Relaxed structures: P-4m2 Si3Ge(112) [diamond structure (110)] on P-3m1 Mg3Nb6O11(11-20)

2 cells of Si3Ge(112) on 1 of Mg3Nb6O11(11-20), with [11-1] along [0001]; the film is strained by −4.0% and −4.5% in the plane and +3.0% along its normal. The learned potential PET-MAD placed the film on the substrate, for up to three pairs of terminations. DFT then relaxed up to 6 Å on each side of the interface, with the rest of the substrate held and the rest of the film rigid, and the same atoms of each slab alone.

The interface (Ge24H8Mg24Nb48O88Si72), relaxed in r2SCAN+rVV10:
264
Lattice="7.4452 0 0 0 10.4464 0 0 0 64" pbc="T T F"
O 3.658 7.537 7.699
O 6.108 5.948 7.922
Nb 2.503 5.977 7.933
O 1.209 4.414 7.983
Nb 4.928 4.416 8.008
Nb 4.832 6.92 9.153
O 1.42 1.797 9.328
O 6.13 3.493 9.316
Nb 2.464 3.58 9.291
Mg 7.411 5.221 9.338
O 1.257 6.822 9.301
O 6.076 8.611 9.405
O 3.76 0.022 9.487
Mg 7.008 1.827 9.59
Mg 0.495 8.549 9.573
O 1.292 4.392 10.748
Nb 4.828 4.425 10.685
Nb 2.607 6.022 10.695
O 6.141 6.022 10.694
Nb 2.61 0.809 10.829
O 3.705 2.615 10.844
O 3.736 7.825 10.794
Nb 4.866 9.627 10.847
O 6.185 0.785 10.949
O 1.282 9.648 10.921
O 1.264 1.629 12.333
Nb 4.85 1.601 12.339
O 6.044 3.484 12.304
O 3.733 5.238 12.315
Mg 6.85 6.945 12.315
O 1.388 6.967 12.294
Nb 2.601 8.847 12.337
Mg 0.564 3.468 12.372
O 6.181 8.809 12.352
Mg 0.005 10.434 12.363
Nb 2.581 0.807 13.725
O 6.161 0.816 13.739
O 1.284 9.631 13.739
Nb 4.864 9.64 13.725
O 3.723 2.612 13.835
O 3.723 7.835 13.835
O 1.284 4.408 13.93
Nb 4.864 4.416 13.945
Nb 2.581 6.03 13.945
O 6.161 6.039 13.93
O 3.723 0 15.343
O 1.393 1.741 15.343
Mg 6.878 1.741 15.343
Nb 2.581 3.61 15.343
O 6.161 3.592 15.343
Mg 0 5.223 15.343
Nb 4.864 6.837 15.343
O 1.284 6.854 15.343
Mg 0.567 8.705 15.343
O 6.053 8.705 15.343
Nb 4.864 4.416 16.74
Nb 2.581 6.03 16.74
O 1.284 4.408 16.755
O 6.161 6.039 16.755
O 6.161 0.816 16.946
O 3.723 2.612 16.85
O 3.723 7.835 16.85
O 1.284 9.631 16.946
Nb 2.581 0.807 16.961
Nb 4.864 9.64 16.961
Mg 0 0 18.358
O 1.284 1.631 18.358
Nb 4.864 1.614 18.358
Mg 0.567 3.482 18.358
O 6.053 3.482 18.358
O 3.723 5.223 18.358
O 1.393 6.964 18.358
Mg 6.878 6.964 18.358
Nb 2.581 8.833 18.358
O 6.161 8.815 18.358
Nb 2.581 0.807 19.756
O 6.161 0.816 19.771
O 1.284 9.631 19.771
Nb 4.864 9.64 19.756
O 3.723 2.612 19.866
O 3.723 7.835 19.866
O 1.284 4.408 19.961
Nb 4.864 4.416 19.976
Nb 2.581 6.03 19.976
O 6.161 6.039 19.961
O 3.723 0 21.374
O 1.393 1.741 21.374
Mg 6.878 1.741 21.374
Nb 2.581 3.61 21.374
O 6.161 3.592 21.374
Mg 0 5.223 21.374
Nb 4.864 6.837 21.374
O 1.284 6.854 21.374
Mg 0.567 8.705 21.374
O 6.053 8.705 21.374
O 1.284 4.408 22.786
Nb 4.864 4.416 22.771
Nb 2.581 6.03 22.771
O 6.161 6.039 22.786
O 3.723 2.612 22.882
O 3.723 7.835 22.882
Nb 2.581 0.807 22.992
O 6.161 0.816 22.977
O 1.284 9.631 22.977
Nb 4.864 9.64 22.992
Mg 0 0 24.39
O 1.284 1.631 24.39
Nb 4.864 1.614 24.39
Mg 0.567 3.482 24.39
O 6.053 3.482 24.39
O 3.723 5.223 24.39
O 1.393 6.964 24.39
Mg 6.878 6.964 24.39
Nb 2.581 8.833 24.39
O 6.161 8.815 24.39
Nb 2.581 0.807 25.787
O 6.161 0.816 25.802
O 1.284 9.631 25.802
Nb 4.864 9.64 25.787
O 3.723 2.612 25.897
O 3.723 7.835 25.897
O 1.284 4.408 25.993
Nb 4.864 4.416 26.008
Nb 2.581 6.03 26.008
O 6.161 6.039 25.993
O 3.749 0.02 27.392
O 1.433 1.725 27.445
Mg 6.89 1.785 27.373
Nb 2.59 3.616 27.417
O 6.178 3.609 27.365
Mg 0.006 5.222 27.408
Nb 4.859 6.83 27.391
O 1.278 6.858 27.409
Mg 0.601 8.703 27.403
O 6.064 8.715 27.387
O 1.29 4.4 28.847
O 6.176 6.037 28.789
O 6.165 0.871 28.948
O 3.738 2.613 28.913
Nb 4.851 4.425 28.874
Nb 2.619 6.016 28.873
O 3.745 7.864 28.884
Nb 2.66 0.82 29.041
O 1.414 9.641 28.969
Nb 4.919 9.662 28.983
O 6.3 8.967 30.219
Mg 0.069 0.094 30.297
O 6.079 3.388 30.278
O 3.738 5.26 30.292
Mg 6.807 7.111 30.255
Mg 0.558 3.369 30.36
Nb 2.661 8.826 30.445
O 1.432 1.608 30.456
Nb 4.926 1.681 30.48
O 1.321 7.051 30.476
O 1.284 9.699 31.613
O 6.211 0.845 31.66
O 3.619 2.528 31.873
Nb 5.124 9.575 31.906
Nb 2.593 0.682 31.961
Si 5.074 6.935 32.266
Ge 1.405 6.98 32.377
Ge 7.11 3.356 33.133
Si 3.502 3.475 33.245
Si 1.573 4.739 33.24
Si 5.309 4.872 33.341
Si 3.329 8.245 33.267
Si 6.998 8.284 33.303
Si 5.2 0.337 34.742
Ge 1.517 0.333 34.769
Si 7.054 1.768 34.948
Si 3.414 1.846 35.001
Si 3.36 7.13 35.325
Si 7.05 7.184 35.343
Ge 1.466 5.774 35.382
Si 5.23 5.807 35.438
Si 7.062 2.962 37.042
Si 1.49 9.85 37.037
Si 5.242 9.83 36.982
Ge 3.348 3.018 37.096
Si 1.443 4.358 37.215
Si 5.248 4.368 37.211
Ge 3.357 8.472 37.239
Si 7.095 8.487 37.228
Si 1.485 0.494 39.122
Ge 5.226 0.504 39.139
Si 3.328 1.849 39.145
Si 7.104 1.88 39.115
Si 1.485 5.717 39.122
Ge 5.226 5.728 39.139
Si 3.328 7.072 39.145
Si 7.104 7.103 39.115
Si 3.337 3.105 41.119
Ge 7.079 3.116 41.136
Si 1.511 4.491 41.112
Si 5.181 4.46 41.142
Si 3.337 8.329 41.119
Ge 7.079 8.339 41.136
Si 1.511 9.715 41.112
Si 5.181 9.683 41.142
Ge 1.486 0.504 43.132
Si 5.19 0.494 43.116
Si 7.034 1.849 43.139
Si 3.364 1.88 43.109
Ge 1.486 5.728 43.132
Si 5.19 5.717 43.116
Si 3.364 7.103 43.109
Si 7.034 7.072 43.139
Ge 3.339 3.116 45.129
Si 7.042 3.105 45.113
Si 1.441 4.46 45.135
Si 5.217 4.491 45.106
Ge 3.339 8.339 45.129
Si 7.042 8.329 45.113
Si 1.441 9.683 45.135
Si 5.217 9.715 45.106
Si 1.45 0.494 47.109
Ge 5.191 0.504 47.126
Si 3.293 1.849 47.132
Si 7.069 1.88 47.103
Si 1.45 5.717 47.109
Ge 5.191 5.728 47.126
Si 3.293 7.072 47.132
Si 7.069 7.103 47.103
Si 3.302 3.105 49.106
Ge 7.044 3.116 49.123
Si 1.476 4.491 49.099
Si 5.146 4.46 49.129
Si 3.302 8.329 49.106
Ge 7.044 8.339 49.123
Si 1.476 9.715 49.099
Si 5.146 9.683 49.129
Ge 1.462 0.505 51.112
Si 5.172 0.491 51.097
Si 3.343 1.869 51.084
Si 7.011 1.851 51.124
Ge 1.462 5.728 51.112
Si 5.172 5.714 51.097
Si 3.343 7.092 51.084
Si 7.011 7.074 51.124
Ge 3.326 3.097 53.106
Si 7.034 3.104 53.085
Si 1.434 4.465 53.111
Si 5.201 4.488 53.081
Ge 3.326 8.32 53.106
Si 7.034 8.327 53.085
Si 1.434 9.688 53.111
Si 5.201 9.711 53.081
Si 1.441 0.488 55.079
Ge 5.198 0.502 55.098
Si 3.294 1.834 55.11
Si 7.067 1.888 55.075
Si 1.441 5.712 55.079
Ge 5.198 5.726 55.098
Si 3.294 7.057 55.11
Si 7.067 7.112 55.075
H 7.079 2.833 56.23
H 1.41 4.78 56.248
H 7.079 8.056 56.23
H 1.41 10.004 56.248
H 3.294 2.796 56.25
H 5.228 4.739 56.273
H 3.294 8.019 56.25
H 5.228 9.963 56.273

The strained slab of P-4m2 Si3Ge(112) [diamond structure (110)] alone (Ge24H8Si72), relaxed in r2SCAN+rVV10:
104
Lattice="7.4452 0 0 0 10.4464 0 0 0 38.4" pbc="T T F"
Ge 6.713 2.801 7.421
Ge 0.1 8.022 7.413
Si 3.071 2.929 7.586
Si 3.868 8.129 7.564
Si 1.095 3.984 8.315
Si 4.89 4.089 8.331
Si 2.004 9.229 8.284
Si 5.774 9.266 8.348
Si 3.649 1.961 9.722
Si 3.261 7.198 9.724
Ge 1.748 0.555 9.839
Si 7.354 2.04 9.777
Ge 1.353 5.803 9.825
Si 6.916 7.281 9.773
Si 5.52 0.591 9.858
Si 5.121 5.816 9.879
Ge 3.452 3.178 11.802
Si 7.183 3.216 11.824
Ge 3.417 8.41 11.807
Si 7.134 8.441 11.826
Si 1.562 4.591 11.876
Si 5.315 4.579 11.859
Si 1.553 9.801 11.885
Si 5.31 9.82 11.857
Si 1.568 0.61 13.839
Si 7.188 1.996 13.832
Si 1.568 5.833 13.839
Si 7.188 7.219 13.832
Ge 5.31 0.621 13.856
Si 3.412 1.965 13.862
Ge 5.31 5.844 13.856
Si 3.412 7.188 13.862
Si 3.421 3.222 15.836
Si 1.595 4.608 15.829
Si 3.421 8.445 15.836
Si 1.595 9.831 15.829
Ge 7.162 3.232 15.852
Si 5.264 4.577 15.858
Ge 7.162 8.456 15.852
Si 5.264 9.8 15.858
Ge 1.57 0.621 17.849
Si 5.274 0.61 17.833
Si 3.448 1.996 17.826
Ge 1.57 5.844 17.849
Si 5.274 5.833 17.833
Si 3.448 7.219 17.826
Si 7.117 1.965 17.855
Si 7.117 7.188 17.855
Ge 3.422 3.232 19.846
Si 7.126 3.222 19.829
Si 5.3 4.608 19.823
Si 7.126 8.445 19.829
Ge 3.422 8.456 19.846
Si 5.3 9.831 19.823
Si 1.524 4.577 19.852
Si 1.524 9.8 19.852
Si 1.534 0.61 21.826
Ge 5.275 0.621 21.843
Si 3.377 1.965 21.849
Si 7.153 1.996 21.82
Si 1.534 5.833 21.826
Ge 5.275 5.844 21.843
Si 3.377 7.188 21.849
Si 7.153 7.219 21.82
Si 3.386 3.222 23.823
Ge 7.128 3.232 23.84
Si 1.56 4.608 23.816
Si 5.23 4.577 23.846
Si 3.386 8.445 23.823
Ge 7.128 8.456 23.84
Si 1.56 9.831 23.816
Si 5.23 9.8 23.846
Ge 1.546 0.621 25.829
Si 5.255 0.608 25.814
Si 3.426 1.985 25.8
Si 7.095 1.968 25.841
Ge 1.546 5.845 25.829
Si 5.255 5.831 25.814
Si 3.426 7.208 25.8
Si 7.095 7.191 25.841
Ge 3.409 3.213 27.823
Si 7.118 3.22 27.802
Si 1.517 4.582 27.828
Si 5.285 4.604 27.797
Ge 3.409 8.437 27.823
Si 7.118 8.444 27.802
Si 1.517 9.805 27.828
Si 5.285 9.827 27.797
Si 1.525 0.605 29.796
Ge 5.282 0.619 29.815
Si 3.377 1.951 29.827
Si 7.151 2.005 29.792
Si 1.525 5.828 29.796
Ge 5.282 5.842 29.815
Si 3.377 7.174 29.827
Si 7.151 7.228 29.792
H 7.163 2.949 30.947
H 7.163 8.172 30.947
H 3.377 2.913 30.967
H 1.494 4.897 30.965
H 5.311 4.856 30.99
H 3.377 8.136 30.967
H 1.494 10.12 30.965
H 5.311 10.079 30.99

The interface (Ge24H8Mg24Nb48O88Si72), relaxed in r2SCAN+rVV10:
264
Lattice="7.4452 0 0 0 10.4464 0 0 0 64" pbc="T T F"
O 3.36 2.787 7.636
O 1.519 9.88 7.668
O 5.851 6.064 7.858
Nb 2.561 0.895 8.064
Nb 4.476 4.547 8.068
O 1.063 1.83 9.047
Mg 0.649 8.715 9.036
O 6.064 3.672 9.07
O 3.892 0.141 9.228
Mg 7.358 5.335 9.152
O 1.22 6.824 9.165
Mg 6.628 1.854 9.314
O 6.133 8.717 9.287
Nb 5.04 6.979 9.381
Nb 2.539 3.366 9.467
Nb 2.537 6.091 10.387
O 1.142 4.41 10.477
O 3.629 7.898 10.6
Nb 4.819 4.478 10.678
O 6.176 6.076 10.695
Nb 2.508 0.838 10.775
O 6.153 0.839 10.848
Nb 4.882 9.645 10.783
O 1.285 9.654 10.775
O 3.724 2.655 10.876
O 1.283 1.658 12.214
Mg 0.563 3.521 12.226
O 6.056 3.477 12.212
O 3.673 5.275 12.216
O 1.466 6.941 12.152
O 6.172 8.821 12.231
Nb 2.594 8.85 12.209
Mg 0.002 10.436 12.228
Nb 4.865 1.597 12.287
Mg 6.956 7.014 12.281
Nb 2.581 0.807 13.625
O 6.161 0.816 13.64
O 1.284 9.631 13.64
Nb 4.864 9.64 13.625
O 3.723 2.612 13.736
O 3.723 7.835 13.736
O 1.284 4.408 13.831
Nb 4.864 4.416 13.846
Nb 2.581 6.03 13.846
O 6.161 6.039 13.831
O 3.723 0 15.244
O 1.393 1.741 15.244
Mg 6.878 1.741 15.244
Nb 2.581 3.61 15.244
O 6.161 3.592 15.244
Mg 0 5.223 15.244
Nb 4.864 6.837 15.244
O 1.284 6.854 15.244
Mg 0.567 8.705 15.244
O 6.053 8.705 15.244
Nb 4.864 4.416 16.641
Nb 2.581 6.03 16.641
O 1.284 4.408 16.656
O 6.161 6.039 16.656
O 6.161 0.816 16.847
O 3.723 2.612 16.751
O 3.723 7.835 16.751
O 1.284 9.631 16.847
Nb 2.581 0.807 16.862
Nb 4.864 9.64 16.862
Mg 0 0 18.259
O 1.284 1.631 18.259
Nb 4.864 1.614 18.259
Mg 0.567 3.482 18.259
O 6.053 3.482 18.259
O 3.723 5.223 18.259
O 1.393 6.964 18.259
Mg 6.878 6.964 18.259
Nb 2.581 8.833 18.259
O 6.161 8.815 18.259
Nb 2.581 0.807 19.657
O 6.161 0.816 19.672
O 1.284 9.631 19.672
Nb 4.864 9.64 19.657
O 3.723 2.612 19.767
O 3.723 7.835 19.767
O 1.284 4.408 19.862
Nb 4.864 4.416 19.877
Nb 2.581 6.03 19.877
O 6.161 6.039 19.862
O 3.723 0 21.275
O 1.393 1.741 21.275
Mg 6.878 1.741 21.275
Nb 2.581 3.61 21.275
O 6.161 3.592 21.275
Mg 0 5.223 21.275
Nb 4.864 6.837 21.275
O 1.284 6.854 21.275
Mg 0.567 8.705 21.275
O 6.053 8.705 21.275
O 1.284 4.408 22.687
Nb 4.864 4.416 22.672
Nb 2.581 6.03 22.672
O 6.161 6.039 22.687
O 3.723 2.612 22.783
O 3.723 7.835 22.783
Nb 2.581 0.807 22.893
O 6.161 0.816 22.878
O 1.284 9.631 22.878
Nb 4.864 9.64 22.893
Mg 0 0 24.29
O 1.284 1.631 24.29
Nb 4.864 1.614 24.29
Mg 0.567 3.482 24.29
O 6.053 3.482 24.29
O 3.723 5.223 24.29
O 1.393 6.964 24.29
Mg 6.878 6.964 24.29
Nb 2.581 8.833 24.29
O 6.161 8.815 24.29
Nb 2.581 0.807 25.688
O 6.161 0.816 25.703
O 1.284 9.631 25.703
Nb 4.864 9.64 25.688
O 3.723 2.612 25.798
O 3.723 7.835 25.798
O 1.284 4.408 25.893
Nb 4.864 4.416 25.909
Nb 2.581 6.03 25.909
O 6.161 6.039 25.893
O 3.677 0.052 27.337
O 1.418 1.717 27.262
Mg 6.875 1.759 27.344
Nb 2.574 3.603 27.304
O 6.149 3.597 27.309
Mg 7.427 5.22 27.31
O 1.255 6.847 27.252
Nb 4.865 6.845 27.311
Mg 0.558 8.693 27.292
O 6.028 8.754 27.325
O 1.276 4.434 28.693
Nb 2.569 6.071 28.653
O 3.636 7.904 28.661
Nb 4.84 4.409 28.762
O 6.142 6.04 28.767
O 6.017 0.84 28.913
O 3.719 2.595 28.859
O 1.302 9.569 28.891
Nb 4.788 9.659 28.908
Nb 2.485 0.878 29.007
O 1.008 1.692 29.91
Mg 7.436 0.012 30.099
O 5.995 3.385 30.228
O 3.647 5.117 30.232
O 1.346 6.923 30.221
O 6.185 8.806 30.156
Mg 0.473 3.484 30.25
Nb 4.886 1.668 30.441
Mg 6.774 6.943 30.429
Nb 2.51 8.73 30.429
O 3.93 7.635 31.173
Nb 2.378 5.742 31.598
O 6.461 0.533 31.698
Ge 2.827 0.576 31.662
Nb 4.932 9.39 31.658
O 1.768 3.788 31.821
Si 1.645 2.445 32.854
Si 1.697 7.962 33.039
Si 6.926 1.422 33.101
Si 0.124 6.153 33.088
Si 5.897 7.682 33.335
Si 4.736 2.121 33.486
Ge 3.799 6.569 33.514
Si 4.038 0.172 34.921
Si 0.088 0.062 35.002
Ge 2.059 9.229 35.031
Ge 1.861 3.522 35.055
Si 5.469 3.697 35.116
Si 7.431 4.936 35.057
Si 5.768 9.058 35.181
Si 3.628 5.056 35.282
Ge 0.072 6.349 37.029
Si 1.919 7.845 37.039
Si 3.818 1.115 37.089
Ge 0.035 1.159 37.112
Si 1.954 2.447 37.148
Si 5.603 2.537 37.125
Si 3.716 6.425 37.147
Si 5.618 7.735 37.099
Si 1.919 3.765 39.092
Ge 5.622 3.776 39.108
Si 0.075 5.12 39.114
Si 3.745 5.151 39.085
Si 1.919 8.988 39.092
Ge 5.622 8.999 39.108
Si 0.075 10.343 39.114
Si 3.745 10.374 39.085
Si 0.066 1.153 41.088
Ge 3.77 1.164 41.105
Si 1.892 2.539 41.081
Si 5.668 2.508 41.111
Si 0.066 6.377 41.088
Ge 3.77 6.387 41.105
Si 5.668 7.731 41.111
Si 1.892 7.763 41.081
Ge 1.917 3.776 43.102
Si 5.659 3.765 43.085
Si 3.815 5.12 43.108
Si 0.04 5.151 43.078
Ge 1.917 8.999 43.102
Si 5.659 8.988 43.085
Si 3.815 10.343 43.108
Si 0.04 10.374 43.078
Ge 0.065 1.164 45.099
Si 3.806 1.153 45.082
Si 1.963 2.508 45.105
Si 5.632 2.539 45.075
Ge 0.065 6.387 45.099
Si 3.806 6.377 45.082
Si 1.963 7.731 45.105
Si 5.632 7.763 45.075
Si 1.954 3.765 47.079
Ge 5.657 3.776 47.096
Si 0.11 5.12 47.102
Si 3.78 5.151 47.072
Si 1.954 8.988 47.079
Ge 5.657 8.999 47.096
Si 0.11 10.343 47.102
Si 3.78 10.374 47.072
Si 0.101 1.153 49.076
Ge 3.805 1.164 49.093
Si 1.927 2.539 49.069
Si 5.703 2.508 49.099
Si 0.101 6.377 49.076
Ge 3.805 6.387 49.093
Si 5.703 7.731 49.099
Si 1.927 7.763 49.069
Ge 1.942 3.776 51.082
Si 5.677 3.763 51.066
Si 0.061 5.14 51.053
Si 3.837 5.123 51.094
Ge 1.942 8.999 51.082
Si 5.677 8.986 51.066
Si 3.837 10.346 51.094
Si 0.061 10.363 51.053
Ge 0.078 1.145 53.075
Si 3.814 1.152 53.055
Si 1.97 2.513 53.081
Si 5.648 2.536 53.05
Ge 0.078 6.368 53.075
Si 3.814 6.375 53.055
Si 1.97 7.736 53.081
Si 5.648 7.759 53.05
Si 1.963 3.76 55.049
Si 3.782 5.16 55.045
Si 1.963 8.983 55.049
Si 3.782 10.383 55.045
Ge 5.651 3.774 55.068
Si 0.11 5.106 55.08
Ge 5.651 8.997 55.068
Si 0.11 10.329 55.08
H 0.11 0.844 56.22
H 3.769 0.881 56.2
H 1.993 2.829 56.217
H 5.621 2.787 56.243
H 0.11 6.067 56.22
H 3.769 6.104 56.2
H 5.621 8.011 56.243
H 1.993 8.052 56.217
